Relaxed structures: P2/c MgWO4(010) on R-3c TeO3(10-11)

2 cells of MgWO4(010) on 2 of TeO3(10-11), with [001] along [1-210]; the film is strained by −0.4% and −2.0% in the plane and +1.4% along its normal. The learned potential PET-MAD placed the film on the substrate, for up to three pairs of terminations. DFT then relaxed up to 6 Å on each side of the interface, with the rest of the substrate held and the rest of the film rigid, and the same atoms of each slab alone.

The interface (16 Mg, 118 O, 18 Te and 16 W atoms), relaxed in r2SCAN+rVV10:
168
Lattice="4.883 0 0 0 9.1396 0 0 0 56" pbc="T T F"
O 1.044 1.885 7.434
O 0.32 8.348 7.351
O 4.719 7.188 7.709
Te 0.057 0.927 8.601
Te 2.387 5.603 8.632
O 0.836 4.578 8.945
O 3.227 0.047 8.996
O 4.15 2.493 9.497
O 1.747 7.114 9.551
O 3.327 4.989 10.148
O 0.884 0.401 10.246
Te 0.007 3.897 10.609
Te 2.482 8.538 10.672
O 1.593 2.907 11.009
O 4.045 7.499 11.015
O 3.231 0.86 11.628
O 0.738 5.399 11.565
O 4.038 3.315 12.207
O 1.602 7.869 12.228
Te 2.45 2.299 12.661
Te 0.011 6.849 12.651
O 0.878 1.294 13.048
O 3.315 5.853 13.051
O 1.755 3.758 13.661
O 4.196 8.328 13.661
O 3.319 1.656 14.227
O 0.877 6.226 14.227
Te 0 0.656 14.667
Te 2.442 5.226 14.667
O 4.005 4.227 15.107
O 1.564 8.796 15.107
O 0.686 2.125 15.672
O 3.128 6.695 15.672
O 4.005 0.024 16.238
O 1.564 4.593 16.238
Te 0 3.594 16.678
Te 2.442 8.164 16.678
O 3.319 2.594 17.118
O 0.877 7.164 17.118
O 1.755 0.492 17.684
O 4.196 5.062 17.684
O 0.877 2.961 18.249
O 3.319 7.53 18.249
Te 2.442 1.961 18.689
Te 0 6.531 18.689
O 4.005 0.961 19.13
O 1.564 5.531 19.13
O 3.128 3.429 19.695
O 0.686 7.999 19.695
O 1.553 1.317 20.267
O 4.022 5.91 20.279
Te 4.856 0.31 20.72
Te 2.464 4.913 20.711
O 0.894 3.909 21.115
O 3.292 8.437 21.165
O 4.183 1.804 21.705
O 1.741 6.357 21.756
O 3.355 4.281 22.289
O 0.81 8.797 22.303
Te 0.052 3.259 22.687
Te 2.399 7.842 22.782
O 1.584 2.201 23.103
O 3.953 6.884 23.328
O 3.018 0.194 23.708
O 0.765 4.754 23.702
O 4.126 2.672 24.278
O 1.41 7.301 24.474
Te 2.526 1.808 24.764
Te 4.881 6.038 24.832
O 3.335 5.373 25.462
O 1.721 3.151 25.663
O 3.318 0.853 26.055
O 0.854 5.698 26.626
O 4.11 7.708 27.018
O 0.867 0.825 27.128
Mg 2.573 4.263 27.117
O 4.261 3.22 27.168
Mg 2.557 8.999 27.512
W 0.174 2.053 28.195
W 0.046 6.67 28.151
O 3.475 5.538 28.537
O 1.643 7.562 28.542
O 1.731 3.044 28.633
O 3.547 0.988 28.767
O 1.042 5.514 29.729
O 4.124 7.57 29.75
O 1.101 0.988 29.867
O 4.165 3.022 29.903
W 2.555 6.498 30.208
W 2.626 2.006 30.297
Mg 0.182 4.259 31.143
Mg 0.137 8.889 31.113
O 1.831 7.698 31.308
O 1.879 3.205 31.421
O 3.35 5.403 31.354
O 3.324 0.813 31.454
O 0.885 0.823 32.79
O 4.319 3.16 32.79
O 0.885 5.393 32.79
O 4.319 7.73 32.79
Mg 2.6 4.273 33.059
Mg 2.6 8.843 33.059
W 0.158 1.99 33.931
W 0.158 6.56 33.931
O 3.495 0.975 34.358
O 1.705 3.005 34.362
O 3.495 5.545 34.358
O 1.705 7.575 34.362
O 1.053 0.975 35.571
O 4.147 3.003 35.571
O 1.053 5.545 35.571
O 4.147 7.572 35.571
W 2.599 1.99 35.999
W 2.599 6.56 35.999
Mg 0.159 4.274 36.872
Mg 0.159 8.844 36.872
O 3.326 0.822 37.14
O 1.877 3.159 37.141
O 3.326 5.392 37.14
O 1.877 7.729 37.141
O 0.885 0.823 38.52
O 4.319 3.16 38.52
O 0.885 5.393 38.52
O 4.319 7.73 38.52
Mg 2.6 4.273 38.789
Mg 2.6 8.843 38.789
W 0.158 1.99 39.661
W 0.158 6.56 39.661
O 3.495 0.975 40.088
O 1.705 3.005 40.092
O 3.495 5.545 40.088
O 1.705 7.575 40.092
O 1.053 0.975 41.301
O 4.147 3.003 41.301
O 1.053 5.545 41.301
O 4.147 7.572 41.301
W 2.599 1.99 41.729
W 2.599 6.56 41.729
Mg 0.159 4.274 42.602
Mg 0.159 8.844 42.602
O 3.326 0.822 42.87
O 1.877 3.159 42.872
O 3.326 5.392 42.87
O 1.877 7.729 42.872
O 0.905 0.817 44.245
O 4.297 3.167 44.244
O 0.905 5.387 44.245
O 4.297 7.736 44.244
Mg 2.6 4.274 44.541
Mg 2.6 8.844 44.541
W 0.158 1.991 45.362
W 0.158 6.561 45.362
O 3.528 0.974 45.835
O 1.667 3.011 45.839
O 3.528 5.544 45.835
O 1.667 7.581 45.839
O 1.103 0.967 47.014
O 4.093 3.015 47.014
O 1.103 5.537 47.014
O 4.093 7.585 47.014
W 2.599 1.989 47.541
W 2.599 6.559 47.541
Mg 0.158 4.274 48.106
Mg 0.158 8.844 48.106
O 3.486 0.887 48.62
O 1.717 3.093 48.622
O 3.486 5.457 48.62
O 1.717 7.663 48.622

The strained slab of P2/c MgWO4(010) alone (16 Mg, 64 O and 16 W atoms), relaxed in r2SCAN+rVV10:
96
Lattice="4.883 0 0 0 9.1396 0 0 0 35.84" pbc="T T F"
O 1.046 0.873 7.127
O 4.179 3.082 7.127
O 1.046 5.442 7.127
O 4.179 7.652 7.127
Mg 2.612 4.263 7.623
Mg 2.612 8.832 7.623
W 0.171 1.978 8.212
W 0.171 6.548 8.212
O 3.554 0.951 8.728
O 1.671 3.005 8.728
O 3.554 5.521 8.728
O 1.671 7.575 8.728
O 1.091 0.962 9.91
O 4.134 2.992 9.91
O 1.091 5.532 9.91
O 4.133 7.562 9.91
W 2.612 1.977 10.374
W 2.612 6.547 10.374
Mg 0.171 4.262 11.207
Mg 0.171 8.832 11.207
O 3.356 0.802 11.494
O 1.87 3.153 11.494
O 3.356 5.372 11.494
O 1.87 7.723 11.494
O 0.897 0.81 12.88
O 4.331 3.147 12.88
O 0.897 5.379 12.88
O 4.331 7.717 12.88
Mg 2.612 4.26 13.149
Mg 2.612 8.83 13.149
W 0.17 1.977 14.021
W 0.17 6.547 14.021
O 3.507 0.962 14.448
O 3.507 5.532 14.448
O 1.716 2.992 14.452
O 1.716 7.561 14.452
O 1.065 0.962 15.661
O 4.159 2.99 15.661
O 1.065 5.532 15.661
O 4.159 7.559 15.661
W 2.611 1.977 16.089
W 2.611 6.547 16.089
Mg 0.171 4.261 16.962
Mg 0.171 8.831 16.962
O 3.338 0.809 17.23
O 1.889 3.146 17.231
O 3.338 5.379 17.23
O 1.889 7.716 17.231
O 0.897 0.81 18.61
O 4.331 3.147 18.61
O 0.897 5.379 18.61
O 4.331 7.717 18.61
Mg 2.612 4.26 18.879
Mg 2.612 8.83 18.879
W 0.17 1.977 19.751
W 0.17 6.547 19.751
O 3.507 0.962 20.178
O 1.716 2.992 20.182
O 3.507 5.532 20.178
O 1.716 7.561 20.182
O 1.065 0.962 21.391
O 4.159 2.99 21.391
O 1.065 5.532 21.391
O 4.159 7.559 21.391
W 2.611 1.977 21.819
W 2.611 6.547 21.819
Mg 0.171 4.261 22.692
Mg 0.171 8.831 22.692
O 3.338 0.809 22.96
O 1.889 3.146 22.962
O 3.338 5.379 22.96
O 1.889 7.716 22.962
O 0.917 0.804 24.335
O 4.309 3.153 24.334
O 0.917 5.374 24.335
O 4.309 7.723 24.334
Mg 2.612 4.261 24.631
Mg 2.612 8.831 24.631
W 0.17 1.978 25.452
W 0.17 6.547 25.452
O 3.54 0.961 25.925
O 1.679 2.998 25.929
O 3.54 5.531 25.925
O 1.679 7.568 25.929
O 1.115 0.954 27.104
O 4.105 3.002 27.104
O 1.115 5.524 27.104
O 4.105 7.571 27.104
W 2.611 1.976 27.631
W 2.611 6.546 27.631
Mg 0.17 4.261 28.196
Mg 0.17 8.831 28.196
O 3.498 0.874 28.71
O 1.729 3.08 28.712
O 3.498 5.444 28.71
O 1.729 7.65 28.712
